Relaxed structures: YAsO

Films of YAsO with (100) faces were cut to different thicknesses. Each has the bulk's composition, and bare surfaces. Indices refer to the conventional cell of the ordered crystal (Imm2). On the tetragonal axes of the simpler crystal in which O and As aren't told apart, (100) is of the type {100}. The in-plane lattice was held at the bulk's, and all atoms relaxed.

YAsO (Imm2), relaxed in PBEsol (our DFT code):
{"group": "Imm2", "cell": {"a": 3.913, "b": 14.089, "c": 3.9}, "sites": [["As", "2a", 0, 0, 0.514], ["As", "2b", 0, 0.5, 0.5621], ["O", "4d", 0, 0.2501, 0.5145], ["Y", "4d", 0, 0.1737, 0.0147]]}

YAsO (Imm2), relaxed in LDA (CP2K):
{"group": "Imm2", "cell": {"a": 3.875, "b": 13.943, "c": 3.865}, "sites": [["As", "2a", 0, 0, 0.515], ["As", "2b", 0, 0.5, 0.5562], ["O", "4d", 0, 0.2501, 0.5158], ["Y", "4d", 0, 0.1733, 0.0159]]}

The (100) surface of YAsO (Imm2), 3.9 Å film, relaxed in r2SCAN (our DFT code):
12
Lattice="3.9606 0 0 0 14.1962 0 0 0 14.9565" pbc="T T F"
As 3.055 7.098 5.401
O 0.337 3.524 6.466
Y 2.287 4.455 6.514
Y 2.287 9.741 6.514
O 0.337 10.672 6.466
As 1.065 7.098 7.099
As 3.046 0 7.858
Y 0.307 2.643 8.442
Y 0.307 11.553 8.442
O 2.317 3.574 8.491
O 2.317 10.622 8.491
As 1.075 0 9.555

The (100) surface of YAsO (Imm2), 3.9 Å film, relaxed in PBEsol (our DFT code):
12
Lattice="3.9004 0 0 0 14.0894 0 0 0 14.9565" pbc="T T F"
As 2.969 7.045 5.374
O 0.351 3.475 6.462
Y 2.273 4.427 6.518
Y 2.273 9.662 6.518
O 0.351 10.614 6.462
As 1.009 7.045 7.079
As 2.959 0 7.877
Y 0.323 2.617 8.439
Y 0.323 11.472 8.439
O 2.302 3.57 8.495
O 2.302 10.52 8.495
As 1.019 0 9.583

The (100) surface of YAsO (Imm2), 3.9 Å film, relaxed in LDA (CP2K):
12
Lattice="3.866 0 0 0 13.944 0 0 0 14.9565" pbc="T T F"
As 3.008 6.972 5.442
O 0.317 3.441 6.479
Y 2.221 4.381 6.521
Y 2.221 9.562 6.521
O 0.317 10.503 6.479
As 1.062 6.972 7.147
As 2.995 0 7.81
Y 0.288 2.59 8.436
Y 0.288 11.353 8.436
O 2.25 3.531 8.477
O 2.25 10.413 8.477
As 1.075 0 9.514

The (100) surface of YAsO (Imm2), 5.9 Å film, relaxed in r2SCAN (our DFT code):
18
Lattice="3.9606 0 0 0 14.1962 0 0 0 16.913" pbc="T T F"
As 3.94 7.098 6.284
O 3.901 3.768 6.529
O 3.901 10.428 6.529
Y 1.913 4.747 6.583
Y 1.913 9.449 6.583
As 3.908 0 6.963
As 1.927 0 8.457
Y 3.905 2.663 8.457
O 1.928 3.641 8.457
As 1.306 7.098 8.457
O 1.928 10.556 8.457
Y 3.905 11.533 8.457
As 3.908 0 9.95
Y 1.913 4.747 10.33
Y 1.913 9.449 10.33
O 3.901 3.768 10.384
O 3.901 10.428 10.384
As 3.94 7.098 10.629

The (100) surface of YAsO (Imm2), 5.9 Å film, relaxed in PBEsol (our DFT code):
18
Lattice="3.9004 0 0 0 14.0894 0 0 0 16.913" pbc="T T F"
As 3.86 7.045 6.337
O 3.835 3.712 6.523
O 3.835 10.377 6.523
Y 1.881 4.698 6.588
Y 1.881 9.391 6.588
As 3.835 0 6.951
As 1.885 0 8.457
Y 3.839 2.62 8.457
O 1.89 3.616 8.457
As 1.435 7.045 8.457
O 1.89 10.473 8.457
Y 3.839 11.469 8.457
As 3.835 0 9.962
Y 1.881 4.698 10.325
Y 1.881 9.391 10.325
O 3.835 3.712 10.39
O 3.835 10.377 10.39
As 3.86 7.045 10.576

The (100) surface of YAsO (Imm2), 5.9 Å film, relaxed in LDA (CP2K):
18
Lattice="3.866 0 0 0 13.944 0 0 0 16.913" pbc="T T F"
As 3.821 6.972 6.349
O 3.802 3.674 6.55
O 3.802 10.27 6.55
Y 1.865 4.652 6.607
Y 1.865 9.292 6.607
As 3.797 0 6.937
As 1.864 0 8.457
Y 3.805 2.582 8.457
O 1.873 3.575 8.457
As 1.441 6.972 8.457
O 1.873 10.369 8.457
Y 3.805 11.362 8.457
As 3.797 0 9.976
Y 1.865 4.652 10.306
Y 1.865 9.292 10.306
O 3.802 3.674 10.363
O 3.802 10.27 10.363
As 3.821 6.972 10.564

The (100) surface of YAsO (Imm2), 7.8 Å film, relaxed in r2SCAN (our DFT code):
24
Lattice="3.9606 0 0 0 14.1962 0 0 0 18.8695" pbc="T T F"
As 3.872 7.098 6.215
O 3.872 3.634 6.487
Y 1.892 4.557 6.532
Y 1.892 9.639 6.532
O 3.872 10.563 6.487
As 3.872 0 6.873
As 1.892 7.098 7.894
Y 3.872 2.509 8.375
O 1.892 3.58 8.446
O 1.892 10.616 8.446
Y 3.872 11.687 8.375
As 1.892 0 8.498
O 3.872 3.518 10.424
As 3.872 7.098 10.372
O 3.872 10.678 10.424
Y 1.892 4.589 10.495
Y 1.892 9.607 10.495
As 3.872 0 10.975
As 1.892 7.098 11.996
Y 3.872 2.541 12.337
Y 3.872 11.655 12.337
O 1.892 3.464 12.382
O 1.892 10.732 12.382
As 1.892 0 12.654

The (100) surface of YAsO (Imm2), 7.8 Å film, relaxed in PBEsol (our DFT code):
24
Lattice="3.9004 0 0 0 14.0894 0 0 0 18.8695" pbc="T T F"
As 3.813 7.045 6.345
O 3.813 3.611 6.491
O 3.813 10.479 6.491
Y 1.863 4.558 6.572
Y 1.863 9.531 6.572
As 3.813 0 6.875
As 1.863 7.045 8.045
Y 3.813 2.487 8.372
Y 3.813 11.603 8.372
As 1.863 0 8.511
O 1.863 3.562 8.456
O 1.863 10.528 8.456
O 3.813 3.483 10.414
As 3.813 7.045 10.358
O 3.813 10.607 10.414
Y 1.863 4.558 10.497
Y 1.863 9.532 10.497
As 3.813 0 10.824
As 1.863 7.045 11.994
Y 3.813 2.487 12.298
Y 3.813 11.603 12.298
O 1.863 3.434 12.379
O 1.863 10.655 12.379
As 1.863 0 12.524

The (100) surface of YAsO (Imm2), 7.8 Å film, relaxed in LDA (CP2K):
24
Lattice="3.866 0 0 0 13.944 0 0 0 18.8695" pbc="T T F"
As 3.779 6.972 6.367
O 3.779 3.576 6.529
O 3.779 10.368 6.529
Y 1.846 4.517 6.603
Y 1.846 9.427 6.603
As 3.779 0 6.887
As 1.846 6.972 8.068
Y 3.779 2.454 8.386
Y 3.779 11.49 8.386
As 1.846 0 8.521
O 1.846 3.523 8.468
O 1.846 10.421 8.468
As 3.779 6.972 10.348
O 3.779 3.449 10.402
O 3.779 10.495 10.402
Y 1.846 4.518 10.483
Y 1.846 9.426 10.483
As 3.779 0 10.802
As 1.846 6.972 11.983
Y 3.779 2.455 12.266
O 1.846 3.396 12.34
O 1.846 10.548 12.34
Y 3.779 11.489 12.266
As 1.846 0 12.502

The (100) surface of YAsO (Imm2), 9.8 Å film, relaxed in r2SCAN (our DFT code):
30
Lattice="3.9606 0 0 0 14.1962 0 0 0 20.826" pbc="T T F"
As 3.949 7.098 6.379
O 3.913 3.761 6.522
O 3.913 10.436 6.522
Y 1.932 4.737 6.593
Y 1.932 9.459 6.593
As 3.908 0 6.789
Y 3.911 2.566 8.366
As 1.398 7.098 8.421
Y 3.911 11.63 8.366
As 1.93 0 8.464
O 1.932 3.594 8.452
O 1.932 10.602 8.452
As 3.908 0 10.413
O 3.9 3.59 10.413
Y 1.916 4.64 10.413
As 3.769 7.098 10.413
Y 1.916 9.557 10.413
O 3.9 10.607 10.413
As 1.93 0 12.362
O 1.932 3.594 12.374
As 1.398 7.098 12.405
O 1.932 10.602 12.374
Y 3.911 2.566 12.46
Y 3.911 11.63 12.46
As 3.908 0 14.037
Y 1.932 4.737 14.233
Y 1.932 9.459 14.233
O 3.913 3.761 14.304
O 3.913 10.436 14.304
As 3.949 7.098 14.447

The (100) surface of YAsO (Imm2), 9.8 Å film, relaxed in PBEsol (our DFT code):
30
Lattice="3.9004 0 0 0 14.0894 0 0 0 20.826" pbc="T T F"
As 3.861 7.045 6.425
O 3.838 3.697 6.518
O 3.838 10.393 6.518
Y 1.888 4.675 6.601
Y 1.888 9.414 6.601
As 3.836 0 6.819
Y 3.837 2.534 8.382
As 1.543 7.045 8.4
Y 3.837 11.556 8.382
As 1.886 0 8.503
O 1.888 3.575 8.46
O 1.888 10.514 8.46
As 3.836 0 10.413
O 3.831 3.548 10.413
Y 1.879 4.62 10.413
As 3.775 7.045 10.413
Y 1.879 9.469 10.413
O 3.831 10.542 10.413
As 1.886 0 12.323
Y 3.837 2.534 12.444
O 1.888 3.575 12.366
As 1.543 7.045 12.426
O 1.888 10.514 12.366
Y 3.837 11.556 12.444
As 3.836 0 14.007
Y 1.888 4.675 14.225
Y 1.888 9.414 14.225
O 3.838 3.697 14.308
O 3.838 10.393 14.308
As 3.861 7.045 14.401

The (100) surface of YAsO (Imm2), 9.8 Å film, relaxed in LDA (CP2K):
30
Lattice="3.866 0 0 0 13.944 0 0 0 20.826" pbc="T T F"
As 3.81 6.972 6.418
O 3.797 3.64 6.573
Y 1.864 4.607 6.641
Y 1.864 9.337 6.641
O 3.797 10.304 6.573
As 3.792 0 6.823
Y 3.797 2.497 8.423
As 1.616 6.972 8.36
Y 3.797 11.447 8.423
As 1.86 0 8.496
O 1.865 3.532 8.49
O 1.865 10.412 8.49
As 3.792 0 10.413
O 3.793 3.522 10.413
Y 1.86 4.6 10.413
As 3.775 6.972 10.413
Y 1.86 9.344 10.413
O 3.793 10.422 10.413
As 1.86 0 12.33
O 1.865 3.532 12.336
O 1.865 10.412 12.336
Y 3.797 2.497 12.403
Y 3.797 11.447 12.403
As 1.616 6.972 12.466
As 3.792 0 14.003
Y 1.864 4.607 14.185
Y 1.864 9.337 14.185
O 3.797 3.64 14.253
O 3.797 10.304 14.253
As 3.81 6.972 14.408
